Computed properties of Cu2Au2SnPbO4 (C2)

This crystal was modelled from AgAuPbO2 (C2/c; itself a constructed crystal) by replacing 50% of the Pb by Sn in an ordered pattern, then replacing Ag by Cu.

The geometry is from PBEsol (our DFT code, 420 eV cutoff) under symmetry constraints. Values from the hybrid HSE06 (our DFT code) and the hybrid HISS+SOC (our DFT code) follow a separate relaxation.

Computing times, on virtual CPUs of a shared AMD EPYC server
Method | k-points | One run
PBEsol (our DFT code) | 5×5×5 | 54 s on 1 CPU
r2SCAN (our DFT code) | 5×5×5 | 51 s on 1 CPU
HSE06 (our DFT code) | 3×3×3 | 94 s on 1 CPU
HSE06 (VASP) | 3×3×3 | not given
HISS+SOC (our DFT code) | 3×3×3 | 3.9 min on 8 CPUs
One run is the wall time to compute the 10-atom cell from scratch, at fixed geometry with those k-points, plus any analysis of its bands, orbitals and charges, which differs between methods. Semilocal runs correct the energies, forces and stresses of HSE06 (our DFT code) and HISS+SOC (our DFT code) for a coarse k-mesh, and a single run's time leaves them out.

HISS is a doubly range-separated hybrid on PBE, with exact exchange only at middle range. The HSE06 k-mesh is coarse, which can put its gap about 0.05 eV off.

The crystal is monoclinic (C2). Its primitive cell in JSON:
{"lattice_angstrom": [[5.8677, 0.2585, -0.013], [-0.0923, 5.8726, -0.013], [-2.7166, -2.884, 4.4738]], "species": ["O", "O", "O", "O", "Cu", "Cu", "Au", "Au", "Sn", "Pb"], "fractional": [[0.7638, 0.6192, 0.7597], [0.2454, 0.3785, 0.2219], [0.3808, 0.2362, 0.7403], [0.6215, 0.7546, 0.2781], [0.9999, 0.4973, 0.9907], [0.5027, 0.0001, 0.5093], [0.0031, 0.0013, 0.001], [0.9987, 0.9969, 0.499], [0.6217, 0.3783, 0.25], [0.3624, 0.6376, 0.75]]}

At 0 K, PBEsol finds no imaginary vibration at the zone centre.

Method | Band gap (eV) | Formation energy (eV/atom) | Volume per atom (Å³) | Bulk modulus (GPa)
PBEsol | 0.31 | −0.606 | 15.38 | 68
HSE06 | 1.52 | −0.578 | 16.29 | n/a
HISS+SOC | 1.74 | n/a | 16.09 | n/a

In PBEsol the gap is indirect; the valence edge is mainly Au d and O p; the conduction edge is mainly Pb p, Sn p and Cu d. The machine-learned potential SevenNet-l3i5 disagrees on the bulk modulus, giving 37 GPa. TM in the program VASP has no result, as its relaxation didn't settle in 14 steps.